Relaxed structures from a DFT study of interstitial Cu at the antiphase boundary on (110) in AlAs (F-43m)

They can include metastable forms and reference structures, such as a clean host or a free molecule. Learned potentials proposed many of the starting structures, and made any amorphous part.

A guest at one site (Al108As108Cu, charge +1), relaxed in r2SCAN:
217
Lattice="0 11.3577 0 -12.0466 0 0 0 0 36.3408" pbc="T T T"
Al -10.03 3.052 0.895
Al -6.014 3.052 0.895
Al -1.999 3.052 0.895
As -12.038 4.469 0.885
As -8.022 4.469 0.885
As -4.007 4.469 0.885
Al -10.03 8.732 0.894
Al -6.014 8.732 0.895
Al -1.999 8.732 0.894
As -12.038 10.148 0.885
As -8.022 10.148 0.885
As -4.007 10.148 0.885
Al -12.038 0.215 2.875
Al -8.022 0.215 2.876
Al -4.007 0.215 2.876
As -10.03 1.63 2.918
As -6.014 1.63 2.917
As -1.999 1.63 2.918
Al -12.038 5.894 2.875
Al -8.022 5.894 2.875
Al -4.007 5.894 2.875
As -10.03 7.308 2.917
As -6.014 7.309 2.917
As -1.999 7.308 2.917
Al -10.028 3.074 4.913
Al -6.015 3.073 4.913
Al -2.001 3.073 4.913
As -12.038 4.476 4.872
As -8.022 4.477 4.872
As -4.007 4.477 4.872
Al -10.029 8.753 4.91
Al -6.014 8.752 4.913
Al -1.999 8.753 4.91
As -12.038 10.155 4.871
As -8.022 10.156 4.872
As -4.007 10.156 4.873
As -10.029 1.536 6.881
As -6.014 1.538 6.881
As -1.999 1.536 6.881
As -10.025 7.217 6.88
As -6.014 7.216 6.881
As -2.003 7.217 6.88
Al -12.038 0.079 6.965
Al -8.02 0.078 6.968
Al -4.009 0.078 6.968
Al -12.037 5.771 6.957
Al -8.019 5.755 6.968
Al -4.009 5.755 6.968
Al -12.037 4.13 8.894
Al -8.017 4.168 8.949
Al -4.01 4.168 8.949
Al -8.015 9.848 8.949
Al -4.012 9.848 8.949
Al -12.037 9.851 8.946
As -6.013 2.704 9.047
As -10.03 8.395 9.039
As -6.014 8.384 9.046
As -1.998 8.395 9.039
As -10.02 2.7 9.051
As -2.007 2.7 9.051
Al -10.029 1.175 11.014
Al -6.013 1.181 11.011
Al -1.998 1.175 11.014
As -12.037 5.434 11.037
Al -9.996 6.855 10.975
Al -6.013 6.855 11.001
Al -2.031 6.855 10.975
As -8.013 5.437 11.065
As -4.014 5.437 11.065
As -12.037 11.128 11.053
As -8.021 11.127 11.058
As -4.005 11.126 11.059
As -10.02 2.611 13.024
As -6.013 2.611 13.025
As -2.007 2.611 13.025
As -10.001 8.31 13.017
As -6.013 8.278 13.026
As -2.026 8.31 13.017
Al -12.037 3.996 13.062
Al -8.015 4.032 13.061
Al -4.012 4.032 13.061
Cu -12.037 6.871 13.077
Al -12.037 9.754 13.059
Al -7.969 9.756 13.067
Al -4.058 9.756 13.067
Al -10.031 1.198 15.05
Al -6.014 1.206 15.055
Al -1.996 1.198 15.05
As -12.037 5.428 15.098
As -8.013 5.446 15.062
As -4.014 5.446 15.062
Al -9.999 6.874 15.082
Al -6.014 6.876 15.063
Al -2.028 6.874 15.082
As -12.037 11.135 15.072
As -8.022 11.139 15.075
As -4.005 11.139 15.075
As -10.02 2.607 17.067
As -6.014 2.613 17.07
As -2.007 2.607 17.067
Al -12.037 3.992 17.137
Al -8.017 4.037 17.078
Al -4.01 4.037 17.078
As -10.031 8.298 17.074
As -6.014 8.291 17.07
As -1.997 8.298 17.074
Al -12.037 9.717 17.078
Al -8.017 9.714 17.078
Al -4.01 9.714 17.078
Al -10.027 1.189 19.096
Al -6.014 1.194 19.093
Al -2 1.189 19.096
As -12.037 5.462 19.078
As -8.02 5.454 19.07
As -4.007 5.454 19.07
Al -10.023 6.873 19.095
Al -6.014 6.873 19.094
Al -2.004 6.873 19.095
As -12.037 11.134 19.07
As -8.02 11.132 19.07
As -4.008 11.132 19.07
As -10.029 2.613 21.103
As -6.014 2.613 21.103
As -1.999 2.613 21.103
Al -12.037 4.027 21.081
Al -8.021 4.029 21.075
Al -4.007 4.029 21.075
As -10.029 8.293 21.104
As -6.014 8.292 21.104
As -1.999 8.293 21.104
Al -12.037 9.708 21.074
Al -8.021 9.709 21.075
Al -4.007 9.709 21.075
Al -10.029 1.171 23.115
Al -6.014 1.171 23.114
Al -1.998 1.171 23.115
As -12.037 5.448 23.061
As -8.022 5.446 23.059
As -4.006 5.446 23.059
Al -6.014 6.85 23.115
Al -10.028 6.85 23.115
Al -1.999 6.85 23.114
As -12.037 11.125 23.058
As -8.021 11.126 23.059
As -4.006 11.125 23.059
As -10.03 2.707 25.069
As -6.014 2.707 25.069
As -1.999 2.707 25.069
As -10.029 8.386 25.069
As -6.014 8.386 25.07
As -1.999 8.386 25.069
Al -12.037 4.165 25.166
Al -8.022 4.165 25.165
Al -4.006 4.165 25.165
Al -12.037 9.844 25.164
Al -8.022 9.844 25.165
Al -4.006 9.844 25.165
Al -12.038 0.078 27.142
Al -8.022 0.078 27.142
Al -4.007 0.078 27.142
Al -12.038 5.757 27.143
Al -8.022 5.757 27.142
Al -4.007 5.757 27.142
As -10.03 1.536 27.232
As -6.014 1.536 27.232
As -1.999 1.536 27.232
As -10.03 7.215 27.232
As -6.014 7.215 27.232
As -1.999 7.215 27.232
Al -10.03 3.073 29.194
Al -6.014 3.073 29.194
Al -1.999 3.073 29.194
As -12.038 4.476 29.242
As -8.022 4.476 29.242
As -4.007 4.476 29.242
Al -10.03 8.752 29.194
Al -6.014 8.752 29.194
Al -1.999 8.752 29.194
As -12.038 10.155 29.241
As -8.022 10.155 29.242
As -4.007 10.155 29.242
Al -12.038 0.215 31.232
Al -8.022 0.215 31.232
Al -4.007 0.215 31.232
As -10.03 1.63 31.196
As -6.014 1.63 31.196
As -1.999 1.63 31.196
Al -12.038 5.894 31.232
Al -8.022 5.894 31.232
Al -4.007 5.894 31.232
As -10.03 7.309 31.196
As -6.014 7.309 31.196
As -1.999 7.309 31.196
Al -10.03 3.052 33.212
Al -6.014 3.052 33.212
Al -1.999 3.052 33.212
As -12.038 4.469 33.229
As -8.022 4.469 33.229
As -4.007 4.469 33.229
Al -10.03 8.731 33.211
Al -6.014 8.731 33.212
Al -1.999 8.731 33.211
As -12.038 10.148 33.229
As -8.022 10.148 33.229
As -4.007 10.148 33.229
Al -12.038 0.213 35.224
Al -8.022 0.213 35.224
Al -4.007 0.212 35.224
As -10.03 1.631 35.227
As -6.014 1.631 35.227
As -1.999 1.631 35.227
Al -12.038 5.891 35.224
Al -8.022 5.891 35.224
Al -4.007 5.891 35.224
As -10.03 7.31 35.227
As -6.014 7.31 35.227
As -1.999 7.31 35.227

A guest at one site (Al108As108Cu, charge +1), relaxed in r2SCAN:
217
Lattice="0 11.3577 0 -12.0466 0 0 0 0 36.3408" pbc="T T T"
Al -10.039 3.062 0.926
Al -6.022 3.059 0.922
Al -2.008 3.059 0.922
As -8.03 4.476 0.897
As -4.015 4.476 0.898
As 0 4.476 0.897
Al -10.039 8.737 0.921
Al -6.022 8.736 0.921
Al -2.008 8.736 0.921
As -8.031 10.153 0.9
As -4.015 10.153 0.898
As 0 10.153 0.9
Al -8.03 0.222 2.902
Al -4.015 0.221 2.901
Al -0.001 0.222 2.902
As -10.039 1.636 2.932
As -6.023 1.638 2.931
As -2.008 1.638 2.931
Al -8.031 5.901 2.901
Al -4.015 5.901 2.902
Al 0 5.901 2.901
As -10.039 7.316 2.931
As -6.023 7.316 2.931
As -2.008 7.316 2.931
Al -10.039 3.081 4.941
Al -6.023 3.081 4.94
Al -2.008 3.081 4.94
As -8.031 4.484 4.886
As -4.015 4.484 4.887
As 0 4.484 4.886
Al -10.039 8.76 4.94
Al -6.023 8.76 4.94
Al -2.008 8.76 4.94
As -8.031 10.163 4.887
As -4.015 10.163 4.886
As 0 10.163 4.887
As -10.039 1.545 6.896
As -6.023 1.545 6.897
As -2.008 1.545 6.897
As -10.039 7.224 6.896
As -6.023 7.224 6.896
As -2.008 7.224 6.896
Al -8.031 0.087 6.991
Al -4.015 0.087 6.99
Al 0 0.087 6.991
Al -8.031 5.766 6.99
Al -4.015 5.766 6.991
Al 0 5.766 6.99
Al -8.031 4.175 8.968
Al -4.015 4.175 8.969
Al 0 4.175 8.968
Al -8.031 9.854 8.969
Al -4.015 9.854 8.968
Al 0 9.854 8.969
As -10.039 2.717 9.059
As -6.023 2.717 9.059
As -2.008 2.717 9.059
As -10.039 8.396 9.059
As -6.023 8.396 9.059
As -2.008 8.396 9.059
Al -10.039 1.181 11.02
Al -6.023 1.181 11.02
Al -2.008 1.181 11.02
Al -10.039 6.859 11.02
Al -6.023 6.859 11.02
Al -2.008 6.859 11.02
As -8.031 5.456 11.068
As -4.015 5.456 11.069
As 0 5.456 11.068
As -8.031 11.135 11.069
As -4.015 11.135 11.068
As 0 11.135 11.069
As -10.039 2.624 13.022
As -6.023 2.624 13.023
As -2.007 2.624 13.023
As -10.039 8.303 13.023
As -6.023 8.303 13.023
As -2.008 8.303 13.023
Al -8.031 4.039 13.057
Al -4.015 4.039 13.058
Al 0 4.039 13.057
Al -8.031 9.718 13.058
Al -4.015 9.718 13.057
Al 0 9.718 13.058
Al -10.039 1.201 15.036
Al -6.023 1.202 15.038
Al -2.007 1.202 15.038
Al -10.039 6.881 15.037
Al -6.023 6.881 15.037
Al -2.008 6.881 15.037
As -8.031 5.464 15.055
As -4.015 5.464 15.056
As 0 5.465 15.055
As -8.031 11.143 15.056
As -4.015 11.143 15.055
As 0 11.143 15.056
Al -8.031 4.042 17.049
Al 0 4.042 17.049
Al -4.015 9.721 17.05
As -10.039 2.624 17.052
As -6.023 2.623 17.054
As -2.007 2.623 17.054
Al -4.015 4.042 17.05
As -10.039 8.303 17.054
As -6.023 8.302 17.054
As -2.008 8.302 17.054
Al -8.03 9.721 17.051
Al 0 9.721 17.051
Al -10.039 1.202 19.058
Al -6.023 1.203 19.062
Al -2.008 1.203 19.062
As -8.031 5.465 19.052
As -4.015 5.464 19.053
As 0 5.465 19.052
Al -10.039 6.881 19.061
Al -6.022 6.881 19.061
Al -2.008 6.881 19.061
As -8.03 11.144 19.054
As -4.015 11.144 19.052
As 0 11.144 19.055
Al -8.029 4.042 21.042
Al -4.015 4.043 21.046
Al -0.002 4.042 21.042
Al -8.029 9.717 21.043
Al -4.015 9.72 21.041
Al -0.001 9.717 21.043
As -10.039 2.628 21.08
As -6.022 2.626 21.087
As -2.008 2.626 21.087
As -10.039 8.305 21.084
As -6.022 8.304 21.084
As -2.009 8.304 21.084
As -8.03 5.46 23.039
As -4.015 5.46 23.044
As -0.001 5.46 23.038
As -8.028 11.133 23.043
As -4.015 11.135 23.038
As -0.002 11.133 23.043
Al -10.039 1.173 23.063
Al -6.022 1.181 23.081
Al -2.009 1.181 23.081
Al -10.039 6.861 23.076
Al -6.022 6.865 23.081
Al -2.008 6.865 23.081
As -10.039 2.731 25.01
As -10.038 8.395 25.05
As -6.023 2.714 25.051
As -2.008 2.714 25.051
Al -8.024 4.179 25.133
Al -4.015 4.173 25.135
Al -0.006 4.18 25.133
As -6.024 8.403 25.051
As -2.007 8.403 25.051
Al -12.04 9.854 25.139
Al -8.037 9.854 25.139
Al -4.015 9.86 25.135
Al -8.019 0.098 27.113
Al -4.015 0.086 27.115
Al -0.011 0.098 27.113
Al -8.031 5.756 27.121
Al -4.015 5.751 27.122
Al 0 5.756 27.121
As -10.038 1.582 27.217
As -6.017 1.555 27.223
As -2.013 1.555 27.223
As -10.039 7.216 27.205
As -6.023 7.214 27.204
As -2.008 7.214 27.204
Al -10.039 3.127 29.172
Al -6.017 3.082 29.184
Al -2.013 3.082 29.184
As -8.019 4.496 29.237
As -4.015 4.491 29.238
As -0.012 4.496 29.237
Al -10.039 8.694 29.187
Al -5.956 8.693 29.184
Al -2.075 8.693 29.184
As -7.98 10.128 29.241
As -0.05 10.128 29.241
As -4.015 10.177 29.233
Cu -10.039 0.036 29.388
Al -4.015 0.215 31.246
As -6.012 1.649 31.193
As -2.019 1.649 31.193
As -10.039 1.666 31.21
Al -8.03 5.896 31.237
Al -4.015 5.885 31.243
Al 0 5.896 31.237
As -10.039 7.311 31.212
As -6.021 7.311 31.211
As -2.009 7.311 31.211
Al -7.99 0.216 31.269
Al -0.041 0.216 31.269
Al -6.018 3.052 33.232
Al -2.013 3.052 33.232
As -8.022 4.477 33.234
As -4.015 4.474 33.241
As -0.008 4.477 33.234
Al -10.039 8.734 33.233
Al -6.018 8.736 33.233
Al -2.013 8.736 33.233
As -8.031 10.15 33.246
As 0.001 10.15 33.246
As -4.015 10.157 33.239
Al -10.039 3.093 33.291
Al -4.015 0.217 35.249
As -10.039 1.628 35.247
As -6.021 1.638 35.24
As -2.009 1.638 35.24
Al -8.03 5.898 35.248
Al -4.015 5.895 35.247
Al -0.001 5.898 35.248
As -10.039 7.316 35.239
As -6.022 7.316 35.238
As -2.008 7.316 35.238
Al -8.023 0.216 35.252
Al -0.008 0.216 35.252

A guest at one site (Al108As108Cu, charge +1), relaxed in r2SCAN:
217
Lattice="0 11.3577 0 -12.0466 0 0 0 0 36.3408" pbc="T T T"
Al -10.038 3.059 0.888
Al -6.023 3.058 0.889
Al -2.008 3.059 0.889
As -8.03 4.475 0.881
As -4.016 4.475 0.88
As 0 4.475 0.881
Al -10.038 8.738 0.89
Al -6.023 8.737 0.891
Al -2.009 8.738 0.889
As -8.031 10.154 0.881
As -4.016 10.154 0.882
As 0 10.153 0.881
Al -8.026 0.221 2.87
Al -4.014 0.221 2.872
Al 0 0.22 2.869
As -10.038 1.633 2.911
As -6.021 1.637 2.913
As -2.006 1.637 2.913
Al -8.031 5.898 2.871
Al -4.017 5.898 2.87
Al -0.001 5.903 2.867
As -10.038 7.314 2.914
As -6.024 7.314 2.915
As -2.01 7.313 2.912
Al -10.043 3.083 4.898
Al -6.023 3.075 4.91
Al -2.013 3.078 4.908
As -8.031 4.48 4.87
As -4.017 4.482 4.868
As -0.004 4.484 4.865
Al -10.03 8.764 4.903
Al -6.016 8.758 4.909
Al -2.008 8.756 4.904
As -12.045 10.156 4.862
As -8.024 10.164 4.867
As -4.011 10.164 4.87
As -10.074 1.512 6.845
As -6.035 1.542 6.88
As -2.023 1.541 6.875
Al -12.018 5.811 6.923
As -10.006 7.239 6.881
As -6.001 7.226 6.88
As -2.002 7.226 6.88
Al -8.039 0.078 6.968
Al -4.029 0.079 6.97
Al -0.036 0.059 6.965
Al -8.007 5.768 6.957
Al -4.002 5.757 6.964
Al -7.966 4.199 8.948
Al -3.999 4.174 8.948
Al 0.001 4.208 8.875
Al -8.02 9.847 8.948
As -9.938 2.677 9.02
As -5.993 2.704 9.047
As -1.985 2.712 9.041
As -6.017 8.389 9.048
Al -0.007 9.844 8.956
Al -4.014 9.86 8.96
As -10.036 8.399 9.051
As -2.012 8.385 9.051
Al -9.956 1.072 11.005
Al -5.982 1.191 11.022
Al -1.979 1.191 11.021
Cu -11.225 3.253 11.019
Al -10.011 6.886 11.021
Al -6.028 6.869 11.018
Al -2.085 6.863 11.011
As -4.045 5.427 11.066
As -8.033 5.451 11.063
As -0.014 5.512 11.099
As -12.026 11.119 11.066
As -7.951 11.089 11.077
As -3.982 11.136 11.07
As -10.029 2.625 13.045
As -6.026 2.617 13.033
As -2.017 2.624 13.044
As -10.03 8.303 13.034
As -6.009 8.291 13.033
As -2.008 8.288 13.023
Al -4.029 4.042 13.081
Al -8.009 4.061 13.067
Al -8.012 9.703 13.089
Al -4.009 9.722 13.068
Al 0 9.704 13.064
Al -0.062 4.099 13.196
Al -10.08 1.156 15.082
Al -6.031 1.205 15.063
Al -2.027 1.198 15.07
As -12.043 5.511 15.141
As -8.026 5.463 15.07
As -4.015 5.459 15.074
Al -10.016 6.9 15.068
Al -6.017 6.882 15.063
Al -2.028 6.898 15.069
As -8.041 11.145 15.066
As -4.029 11.136 15.068
As -0.034 11.118 15.063
As -10.045 2.618 17.057
As -6.026 2.619 17.071
As -2.014 2.618 17.074
Al -8.032 4.038 17.074
Al -4.02 4.041 17.081
Al -0.007 4.033 17.107
As -10.04 8.307 17.078
As -6.031 8.302 17.069
As -2.022 8.305 17.079
Al -8.035 9.727 17.081
Al -4.027 9.725 17.082
Al -0.01 9.714 17.084
Al -10.043 1.199 19.09
Al -6.028 1.204 19.096
Al -2.014 1.199 19.097
As -8.038 5.458 19.066
As -4.024 5.462 19.071
As -0.006 5.465 19.084
Al -10.042 6.879 19.095
Al -6.031 6.879 19.09
Al -2.017 6.878 19.096
As -8.034 11.144 19.073
As -4.023 11.143 19.073
As -0.005 11.141 19.07
As -10.044 2.622 21.1
As -6.029 2.623 21.106
As -2.013 2.622 21.106
Al -8.036 4.037 21.072
Al -4.021 4.038 21.075
Al -0.006 4.037 21.082
As -10.043 8.301 21.104
As -6.029 8.299 21.102
As -2.013 8.301 21.105
Al -8.036 9.716 21.074
Al -4.022 9.715 21.074
Al -0.005 9.716 21.073
Al -10.043 1.178 23.11
Al -6.028 1.179 23.113
Al -2.013 1.178 23.113
As -8.036 5.454 23.057
As -4.02 5.455 23.059
As -0.004 5.455 23.064
Al -10.043 6.858 23.113
Al -6.028 6.857 23.111
Al -2.013 6.858 23.113
As -8.036 11.133 23.058
As -4.021 11.132 23.059
As -0.005 11.133 23.057
As -10.043 2.714 25.067
As -6.027 2.715 25.068
As -2.012 2.714 25.069
As -10.043 8.394 25.069
As -6.028 8.393 25.068
As -2.012 8.394 25.069
Al -8.035 4.172 25.161
Al -4.019 4.172 25.162
Al -0.004 4.171 25.166
Al -8.035 9.852 25.162
Al -4.02 9.851 25.163
Al -0.004 9.852 25.162
Al -8.034 0.085 27.139
Al -4.019 0.085 27.14
Al -0.003 0.085 27.139
Al -8.034 5.764 27.139
Al -4.019 5.764 27.139
Al -0.003 5.764 27.141
As -10.042 1.543 27.229
As -6.027 1.543 27.231
As -2.011 1.542 27.231
As -10.042 7.222 27.231
As -6.027 7.221 27.23
As -2.011 7.222 27.231
Al -10.041 3.08 29.19
Al -6.026 3.08 29.191
Al -2.01 3.079 29.191
As -8.034 4.483 29.239
As -4.018 4.483 29.239
As -0.002 4.482 29.241
Al -10.041 8.758 29.191
Al -6.026 8.758 29.19
Al -2.01 8.759 29.191
As -8.034 10.161 29.239
As -4.018 10.161 29.24
As -0.002 10.161 29.239
Al -8.033 0.221 31.228
Al -4.018 0.221 31.228
Al -0.002 0.221 31.228
As -10.041 1.636 31.193
As -6.025 1.636 31.193
As -2.01 1.636 31.194
Al -8.033 5.9 31.228
Al -4.017 5.9 31.228
Al -0.002 5.9 31.229
As -10.041 7.315 31.194
As -6.025 7.315 31.194
As -2.01 7.315 31.194
Al -10.04 3.059 33.207
Al -6.025 3.059 33.207
Al -2.009 3.059 33.207
As -8.032 4.475 33.226
As -4.017 4.475 33.226
As -0.001 4.475 33.226
Al -10.04 8.738 33.207
Al -6.024 8.738 33.207
Al -2.009 8.738 33.207
As -8.032 10.154 33.226
As -4.017 10.154 33.226
As -0.001 10.154 33.226
Al -8.031 0.218 35.219
Al -4.016 0.219 35.22
Al -0.001 0.218 35.219
As -10.039 1.637 35.223
As -6.024 1.637 35.224
As -2.008 1.637 35.224
Al -8.031 5.898 35.219
Al -4.016 5.898 35.219
Al 0 5.898 35.219
As -10.039 7.316 35.224
As -6.024 7.316 35.224
As -2.008 7.316 35.223

A guest at one site (Al108As108Cu, charge +1), relaxed in r2SCAN:
217
Lattice="0 11.3577 0 -12.0466 0 0 0 0 36.3408" pbc="T T T"
Al -10.034 3.056 0.909
Al -6.019 3.056 0.909
Al -2.003 3.056 0.909
As -12.042 4.473 0.892
As -8.026 4.473 0.891
As -4.011 4.473 0.891
Al -10.034 8.735 0.908
Al -6.019 8.735 0.909
Al -2.003 8.735 0.908
As -12.042 10.152 0.891
As -8.026 10.152 0.891
As -4.011 10.152 0.891
Al -12.042 0.219 2.888
Al -8.026 0.219 2.888
Al -4.011 0.219 2.888
As -10.034 1.634 2.924
As -6.019 1.634 2.924
As -2.003 1.634 2.924
Al -12.042 5.897 2.889
Al -8.026 5.897 2.888
Al -4.011 5.897 2.888
As -10.034 7.313 2.924
As -6.019 7.313 2.924
As -2.003 7.313 2.924
Al -10.034 3.077 4.926
Al -6.019 3.077 4.926
Al -2.003 3.077 4.926
As -12.042 4.48 4.879
As -8.026 4.48 4.879
As -4.011 4.48 4.879
Al -10.034 8.756 4.926
Al -6.019 8.756 4.926
Al -2.003 8.756 4.926
As -12.042 10.159 4.879
As -8.026 10.159 4.879
As -4.011 10.159 4.879
As -10.034 1.54 6.888
As -6.019 1.54 6.888
As -2.003 1.54 6.888
As -10.034 7.218 6.888
As -6.019 7.219 6.888
As -2.003 7.219 6.888
Al -12.042 0.082 6.978
Al -8.026 0.082 6.978
Al -4.011 0.082 6.978
Al -12.042 5.761 6.978
Al -8.026 5.761 6.978
Al -4.011 5.761 6.978
Al -12.042 4.169 8.956
Al -8.026 4.169 8.956
Al -4.011 4.169 8.955
Al -12.042 9.847 8.955
Al -8.026 9.848 8.955
Al -4.011 9.848 8.955
As -10.034 2.711 9.051
As -6.018 2.711 9.051
As -2.003 2.711 9.051
As -10.034 8.39 9.051
As -6.018 8.39 9.051
As -2.003 8.39 9.051
Al -10.033 1.175 11.006
Al -6.018 1.175 11.005
Al -2.004 1.175 11.006
Al -10.034 6.854 11.006
Al -6.018 6.854 11.006
Al -2.003 6.854 11.006
As -12.042 5.451 11.062
As -8.026 5.451 11.061
As -4.011 5.451 11.061
As -12.042 11.131 11.06
As -8.026 11.129 11.061
As -4.011 11.129 11.061
As -10.034 2.619 13.016
As -6.018 2.618 13.016
As -2.003 2.619 13.016
Al -12.042 4.034 13.046
Al -8.025 4.034 13.045
Al -4.012 4.034 13.045
As -10.033 8.296 13.017
As -6.018 8.296 13.017
As -2.004 8.296 13.017
Al -12.042 9.71 13.04
Al -8.026 9.712 13.045
Al -4.011 9.712 13.045
Al -10.028 1.198 15.025
Al -6.018 1.198 15.026
Al -2.009 1.198 15.025
Al -10.032 6.872 15.024
Al -6.018 6.877 15.027
Al -2.005 6.872 15.024
As -12.042 11.145 15.042
As -8.025 11.137 15.05
As -4.012 11.137 15.05
As -12.042 5.459 15.05
As -8.025 5.457 15.05
As -4.012 5.457 15.05
As -10.035 2.623 17.047
As -6.018 2.616 17.05
As -2.001 2.623 17.047
Al -12.042 4.042 17.043
Al -8.022 4.039 17.042
Al -4.015 4.039 17.042
Al -12.042 9.675 16.984
Al -8.022 9.72 17.042
Al -4.015 9.72 17.042
As -10.025 8.29 17.053
As -6.018 8.296 17.05
As -2.012 8.29 17.053
Al -10.004 1.199 19.038
Al -2.033 1.199 19.038
As -12.042 5.46 19.049
As -8.027 5.464 19.045
As -4.01 5.464 19.045
As -12.042 11.111 19.022
Al -6.018 1.201 19.057
Al -10.036 6.881 19.07
Al -6.018 6.888 19.065
Al -2.001 6.881 19.07
As -8.018 11.128 19.058
As -4.018 11.128 19.058
Cu -12.041 1.196 21.043
As -10.006 2.635 21.104
As -6.018 2.603 21.094
As -2.031 2.635 21.103
Al -12.042 4.079 21.062
Al -7.974 4.08 21.053
Al -4.063 4.081 21.053
As -10.025 8.294 21.096
As -6.018 8.293 21.095
As -2.012 8.294 21.096
Al -12.042 9.679 21.058
Al -8.02 9.715 21.059
Al -4.017 9.715 21.059
Al -10.001 1.18 23.145
Al -6.018 1.18 23.119
Al -2.036 1.181 23.145
As -12.042 5.453 23.068
As -8.027 5.451 23.062
As -4.01 5.452 23.062
Al -10.034 6.857 23.106
Al -6.018 6.863 23.109
Al -2.003 6.858 23.106
As -12.042 11.117 23.082
As -8.018 11.12 23.055
As -4.019 11.12 23.055
As -10.034 2.72 25.081
As -6.018 2.709 25.074
As -2.003 2.72 25.081
As -10.025 8.383 25.069
As -6.018 8.387 25.073
As -2.011 8.383 25.069
Al -12.042 4.176 25.175
Al -8.02 4.173 25.171
Al -4.017 4.173 25.171
Al -12.041 9.813 25.225
Al -8.022 9.851 25.172
Al -4.015 9.851 25.171
Al -12.042 0.097 27.163
Al -8.024 0.08 27.152
Al -4.013 0.08 27.152
As -10.03 1.542 27.241
As -6.018 1.541 27.239
As -2.007 1.542 27.241
Al -12.042 5.762 27.156
Al -8.024 5.761 27.152
Al -4.013 5.761 27.152
As -10.034 7.219 27.239
As -6.019 7.221 27.239
As -2.004 7.219 27.239
Al -10.033 3.079 29.21
Al -6.018 3.077 29.208
Al -2.003 3.078 29.21
As -12.042 4.481 29.249
As -8.026 4.481 29.248
As -4.011 4.481 29.248
Al -10.032 8.757 29.207
Al -6.019 8.756 29.207
Al -2.005 8.756 29.207
As -12.042 10.159 29.248
As -8.026 10.16 29.248
As -4.011 10.16 29.248
Al -12.042 0.219 31.245
Al -8.026 0.219 31.245
Al -4.011 0.219 31.245
As -10.034 1.633 31.204
As -6.019 1.634 31.203
As -2.003 1.634 31.204
Al -12.042 5.898 31.245
Al -8.026 5.898 31.244
Al -4.011 5.898 31.244
As -10.034 7.313 31.202
As -6.019 7.313 31.203
As -2.003 7.313 31.202
Al -10.034 3.057 33.226
Al -6.019 3.057 33.225
Al -2.003 3.057 33.226
As -12.042 4.473 33.235
As -8.026 4.473 33.235
As -4.011 4.473 33.235
Al -10.034 8.735 33.225
Al -6.018 8.735 33.225
Al -2.003 8.735 33.225
As -12.042 10.152 33.235
As -8.026 10.152 33.235
As -4.011 10.152 33.235
Al -12.042 0.217 35.237
Al -8.026 0.217 35.237
Al -4.011 0.217 35.237
As -10.034 1.635 35.234
As -6.019 1.636 35.234
As -2.003 1.635 35.234
Al -12.042 5.896 35.237
Al -8.026 5.895 35.237
Al -4.011 5.895 35.237
As -10.034 7.314 35.234
As -6.019 7.314 35.234
As -2.003 7.314 35.234
